Relaxed surfaces of SbCuLi4Ga2S8 (P-42m)

Miller indices refer to the conventional cell with roughly a = 5.3 Å, c = 11.4 Å. A slab's termination, or an adsorbate's site, needn't be the most stable one. Unless it was free, the lattice is the bulk crystal's, which may come from another functional.

A (001) slab (1 Cu, 2 Ga, 4 Li, 8 S and 1 Sb atoms), relaxed in r2SCAN with the first 6 atoms held:
16
Lattice="5.3148 0 0 0 5.3148 0 0 0 25.7025" pbc="T T F"
S 1.332 1.332 11.31
S 3.983 3.983 11.31
Li 2.657 0 12.808
Li 0 2.657 12.808
S 3.951 1.363 14.305
S 1.363 3.951 14.305
Li 2.657 0 7.66
S 4.085 1.423 8.626
S 1.23 3.892 8.626
Ga 0 0 9.975
Ga 2.657 2.657 9.967
Sb 0 0 15.676
Cu 2.657 2.657 15.721
S 1.463 1.216 17.086
S 3.851 4.099 17.086
Li 0 2.657 17.976

A (101) slab (6 Cu, 12 Ga, 24 Li, 48 S and 6 Sb atoms), relaxed in r2SCAN:
96
Lattice="10.6295 0 0 0 12.5984 0 0 0 28.736" pbc="T T F"
S 1.112 9.672 7.434
S 6.513 9.663 7.465
S 3.109 2.821 7.782
S 9.268 3.442 7.834
Cu 2.664 11.044 7.865
Li 0.547 1.633 8.12
Li 5.12 1.8 8.246
Li 7.789 7.839 8.282
Li 2.537 7.937 8.319
S 9.546 12.421 8.69
S 6.631 5.877 8.783
S 4.157 12.253 8.761
S 1.551 5.859 9.171
Ga 0.008 4.255 9.334
Ga 7.666 4.085 9.376
Sb 5.461 10.306 9.379
Sb 10.612 10.486 9.394
Ga 2.957 4.034 9.573
S 6.562 2.241 10.146
S 3.968 8.583 10.135
S 9.265 8.632 10.06
S 1.187 2.496 10.407
Li 8.114 0.405 10.546
Li 2.681 0.421 10.552
Li 5.391 6.648 10.594
Li 0.029 6.856 10.841
S 9.298 4.704 11.245
S 1.4 11.071 11.237
S 6.774 11.073 11.225
S 4.129 4.712 11.377
Cu 2.692 9.299 11.905
Cu 8.033 9.269 11.9
Ga 5.359 2.901 11.986
Ga 10.517 2.947 12.227
S 3.911 1.19 12.536
S 6.697 7.482 12.466
S 1.416 7.5 12.601
S 9.246 1.127 12.657
Li 5.302 11.824 12.959
Li 0.064 11.812 13.123
Li 2.67 5.522 13.151
Li 7.961 5.598 13.167
S 6.701 3.58 13.733
S 9.302 9.935 13.703
S 3.98 9.957 13.695
S 1.282 3.653 13.876
Ga 2.626 1.852 14.324
Sb 5.348 8.106 14.313
Ga 7.941 1.778 14.412
Sb 0.033 8.122 14.423
S 6.597 12.576 14.86
S 1.386 0.05 15.003
S 3.987 6.293 15.033
S 9.295 6.272 15.041
Li 5.379 4.416 15.613
Li 2.646 10.631 15.569
Li 7.984 10.706 15.585
Li 10.617 4.404 15.777
S 3.932 2.504 16.079
S 6.731 8.728 16.135
S 9.226 2.44 16.2
S 1.383 8.747 16.27
Ga 5.202 0.683 16.509
Ga 0.044 0.729 16.75
Cu 8.006 6.93 16.831
Cu 2.718 6.96 16.836
S 9.444 11.516 17.359
S 1.459 5.155 17.511
S 6.715 5.157 17.499
S 3.983 11.525 17.491
Li 5.344 9.373 17.895
Li 0.076 9.58 18.143
Li 2.8 3.226 18.19
Li 7.996 3.209 18.184
S 6.501 1.134 18.329
S 1.248 1.389 18.591
S 9.283 7.645 18.601
S 3.951 7.596 18.676
Ga 8.272 12.194 19.163
Sb 5.297 5.742 19.342
Sb 0.146 5.923 19.358
Ga 5.323 11.973 19.402
Ga 2.351 12.144 19.36
S 6.866 10.369 19.565
S 4.232 3.808 20.046
S 9.472 3.976 19.975
S 1.316 10.352 19.953
Li 7.851 8.291 20.417
Li 10.435 1.83 20.49
Li 2.475 8.39 20.454
Li 5.861 1.997 20.616
S 3.954 0.188 20.902
Cu 7.979 5.185 20.871
S 8.424 0.809 20.954
S 1.198 6.565 21.271
S 6.427 6.556 21.302

A (001) slab (1 Cu, 2 Ga, 4 Li, 8 S and 1 Sb atoms), relaxed in r2SCAN with the first 8 atoms held:
16
Lattice="5.3148 0 0 0 5.3148 0 0 0 24.2055" pbc="T T F"
Ga 0 0 9.974
Ga 2.657 2.657 9.974
S 1.332 1.332 11.31
S 3.983 3.983 11.31
Li 2.657 0 12.808
Li 0 2.657 12.808
S 3.951 1.363 14.305
S 1.363 3.951 14.305
Li 2.657 0 7.231
Li 0 2.657 7.231
S 3.988 1.327 8.571
S 1.327 3.988 8.571
Cu 2.657 2.657 15.732
Sb 0 0 15.776
S 1.371 1.371 17.078
S 3.943 3.943 17.078

A (102) slab (3 Cu, 6 Ga, 12 Li, 24 S and 3 Sb atoms), relaxed in r2SCAN with the first 16 atoms held:
48
Lattice="5.3148 0 0 0 15.6032 0 0 0 24.1322" pbc="T T F"
S 3.951 6.681 11.038
S 3.983 14.428 11.031
Li 0 0.825 11.081
Sb 0 4.741 11.096
Li 0 8.658 11.111
Ga 0 12.543 11.096
S 3.951 2.802 11.154
S 3.983 10.658 11.161
S 1.363 1.039 13.048
Cu 2.657 2.931 13.041
S 1.363 4.823 13.034
Ga 2.657 10.733 13.041
S 1.332 12.613 12.981
Li 2.657 14.618 13.026
Li 2.657 6.848 13.056
S 1.332 8.852 13.101
S 4.113 2.448 7.013
Sb 0.012 8.382 7.006
S 3.943 10.305 7.019
S 3.772 6.553 7.24
Li 5.154 12.289 7.34
S 3.867 14.32 7.26
Li 5.094 4.549 7.362
Ga 4.952 0.624 7.724
Li 2.723 2.678 8.958
S 1.394 0.626 9.149
S 1.294 8.504 9.107
Li 2.724 10.42 9.085
S 1.377 4.709 9.156
Cu 2.595 6.692 9.167
S 1.311 12.423 9.211
Ga 2.624 14.274 9.173
S 3.965 3.061 14.935
S 3.973 10.834 14.93
Sb 5.312 1.122 14.994
S 4.049 7.029 14.997
Ga 5.29 8.988 14.95
Li 0.147 12.771 15.142
S 3.953 14.758 15.101
Li 0.088 4.991 15.167
Ga 2.305 7.03 16.416
Cu 2.247 14.8 16.528
Li 2.608 3.167 16.862
S 1.178 8.895 16.896
Li 2.605 10.784 16.871
S 1.272 1.158 16.982
S 1.638 12.844 16.971
S 1.493 5.179 17.091

A (103) slab (8 Cu, 16 Ga, 32 Li, 64 S and 8 Sb atoms), relaxed in r2SCAN with the first 48 atoms held:
128
Lattice="10.6295 0 0 0 19.6136 0 0 0 26.6467" pbc="T T F"
Li 2.657 0.656 11.305
Li 7.972 0.656 11.305
Li 0 10.488 11.341
Li 5.315 10.488 11.341
S 1.363 2.636 11.728
S 6.678 2.636 11.728
S 3.983 12.438 11.787
S 9.298 12.438 11.787
Cu 2.657 4.492 12.097
Cu 7.972 4.492 12.097
Ga 0 14.299 12.097
Ga 5.315 14.299 12.097
S 3.983 16.159 12.407
S 9.298 16.159 12.407
S 1.363 6.348 12.465
S 6.678 6.348 12.465
Li 2.657 8.328 12.888
Li 7.972 8.328 12.888
Li 0 18.109 12.853
Li 5.315 18.109 12.853
S 3.951 0.419 13.316
S 9.266 0.419 13.316
S 1.332 10.283 13.33
S 6.647 10.283 13.33
Sb 0 2.332 13.644
Sb 5.315 2.332 13.644
Ga 2.657 12.139 13.644
Ga 7.972 12.139 13.644
S 3.951 4.244 13.972
S 9.266 4.244 13.972
S 1.332 13.994 13.958
S 6.647 13.994 13.958
Li 0 6.168 14.436
Li 5.315 6.168 14.436
Li 2.657 15.949 14.4
Li 7.972 15.949 14.4
S 1.363 17.929 14.823
S 6.678 17.929 14.823
S 3.983 8.118 14.882
S 9.298 8.118 14.882
Cu 2.657 0.171 15.192
Cu 7.972 0.171 15.192
Ga 0 9.978 15.192
Ga 5.315 9.978 15.192
S 3.983 11.839 15.502
S 9.298 11.839 15.502
S 1.363 2.027 15.561
S 6.678 2.027 15.561
S 1.228 18.843 7.175
S 6.542 18.843 7.175
S 1.53 2.999 7.748
S 6.845 2.999 7.748
S 3.903 12.707 7.702
S 9.218 12.707 7.702
Ga 2.266 0.989 7.987
Ga 7.581 0.989 7.987
Sb 4.494 10.483 7.973
Sb 9.809 10.483 7.973
Li 2.556 4.985 8.286
Li 7.871 4.985 8.286
Li 5.158 14.701 8.4
Li 10.472 14.701 8.4
S 1.275 7.085 8.565
S 6.59 7.085 8.565
S 3.889 16.688 8.639
S 9.204 16.688 8.639
Ga 5.272 18.466 8.988
Ga 10.587 18.466 8.988
S 1.228 10.756 9.229
S 6.543 10.756 9.229
Cu 2.466 8.934 9.318
Cu 7.781 8.934 9.318
S 4.035 0.782 9.383
S 9.35 0.782 9.383
Li 0.037 2.803 9.569
Li 5.351 2.803 9.569
Li 2.615 12.722 9.785
Li 7.93 12.722 9.785
S 3.958 4.741 10.197
S 9.272 4.741 10.197
S 1.315 14.608 10.254
S 6.63 14.608 10.254
Sb 0.038 6.611 10.518
Sb 5.353 6.611 10.518
Ga 2.668 16.48 10.525
Ga 7.983 16.48 10.525
S 3.992 8.562 10.878
S 9.307 8.562 10.878
S 1.324 18.288 10.899
S 6.639 18.288 10.899
Li 0.016 13.728 16.04
Li 5.331 13.728 16.04
Li 2.737 3.965 16.132
Li 8.052 3.965 16.132
S 1.396 5.996 16.388
S 6.71 5.996 16.388
S 3.838 15.723 16.508
S 9.152 15.723 16.508
Ga 2.63 7.911 16.734
Ga 7.944 7.911 16.734
Sb 5.26 17.595 16.662
Sb 10.575 17.595 16.662
S 1.353 9.74 17.038
S 6.667 9.74 17.038
S 3.801 19.388 17.179
S 9.116 19.388 17.179
Li 5.101 1.883 17.345
Li 10.416 1.883 17.345
Li 2.808 11.698 17.613
Li 8.122 11.698 17.613
Ga 4.957 5.758 17.792
Ga 10.272 5.758 17.792
S 4.089 3.836 18.135
S 9.403 3.836 18.135
S 0.867 12.974 18.252
S 6.182 12.974 18.252
Li 3.09 17.184 18.485
Li 8.405 17.184 18.485
S 3.898 7.564 18.603
S 9.213 7.564 18.603
Cu 0.769 15.041 18.68
Cu 6.084 15.041 18.68
Li 5.134 9.678 18.833
Li 10.448 9.678 18.833
S 0.764 17.163 18.91
S 6.078 17.163 18.91
S 4.604 11.975 19.212
S 9.919 11.975 19.212

A (102) slab (6 Cu, 12 Ga, 24 Li, 48 S and 6 Sb atoms), relaxed in r2SCAN:
96
Lattice="10.6295 0 0 0 15.6032 0 0 0 26.0728" pbc="T T F"
S 1.566 4.267 7.029
S 1.331 8.284 7.175
S 1.117 0.489 7.292
S 1.866 12.176 7.265
Li 2.587 14.316 7.389
Li 2.592 6.276 7.45
Cu 2.358 10.18 7.649
Ga 2.154 2.361 7.73
Li 10.558 4.466 8.823
Sb 5.681 8.297 8.858
S 9.282 10.344 8.947
Li 0.098 12.323 8.94
S 4.117 2.402 9.018
S 9.137 6.504 9.047
S 4.11 10.253 8.999
Sb 10.536 8.395 9.083
Ga 10.426 0.582 9.227
S 9.351 2.486 9.179
S 4.112 6.473 9.186
S 9.163 14.272 9.158
Li 5.305 4.482 9.342
Li 5.303 12.274 9.257
S 3.964 14.246 9.312
Ga 4.997 0.523 9.813
S 1.352 0.611 11.047
S 1.333 4.716 10.971
Cu 2.719 6.565 11.014
Cu 8.005 6.637 11.033
S 1.374 8.439 10.979
Li 2.706 10.452 11.001
Li 8.054 10.45 11.004
Li 2.618 2.686 11.106
Li 8.084 2.664 11.075
S 6.665 8.501 11.059
S 1.27 12.422 11.138
Ga 8.029 14.273 11.093
S 6.718 0.637 11.174
S 6.754 4.679 11.19
S 6.654 12.442 11.177
Ga 2.532 14.294 11.208
S 3.975 6.66 12.918
Li 0.021 8.675 12.897
Li 0.023 0.822 13.037
Sb 0.037 4.747 12.962
S 9.281 6.694 12.97
Li 5.338 8.661 13.036
Ga 5.299 12.543 13.04
Ga 10.613 12.543 13.033
S 3.973 14.423 12.988
S 9.293 14.423 13.007
S 3.966 2.789 13.103
Sb 5.351 4.735 13.111
S 3.978 10.663 13.066
S 9.288 10.663 13.085
Li 5.336 0.808 13.176
S 9.29 2.823 13.155
S 1.44 4.804 14.883
S 1.403 8.845 14.899
Ga 7.847 10.792 14.865
S 1.339 12.644 14.895
S 6.584 12.664 14.935
S 1.35 0.982 15.014
Cu 2.691 2.846 15.04
Li 2.769 6.819 14.998
Li 7.932 6.797 14.967
S 6.667 8.872 15.026
Ga 2.714 10.813 14.98
S 6.689 1.044 15.093
Cu 8.034 2.917 15.059
S 6.648 4.766 15.102
Li 2.739 14.636 15.069
Li 8.021 14.633 15.072
Ga 10.312 8.96 16.259
Li 10.619 5.001 16.73
Ga 5.111 8.901 16.846
S 9.279 10.839 16.761
Li 10.618 12.812 16.816
S 9.427 3.009 16.887
S 4.036 6.997 16.894
S 3.849 10.814 16.915
Sb 5.221 1.087 16.99
S 3.822 2.978 17.026
S 9.432 7.081 17.055
Li 5.413 12.763 17.133
S 3.967 14.742 17.126
S 9.425 14.833 17.074
Sb 0.366 1.186 17.214
Li 5.243 5.017 17.25
Ga 7.469 7.122 18.343
Cu 7.673 14.906 18.424
Li 7.907 3.207 18.622
Li 7.902 10.77 18.684
S 6.432 8.993 18.781
S 7.181 12.91 18.808
S 6.645 1.199 18.898
S 6.881 5.216 19.043
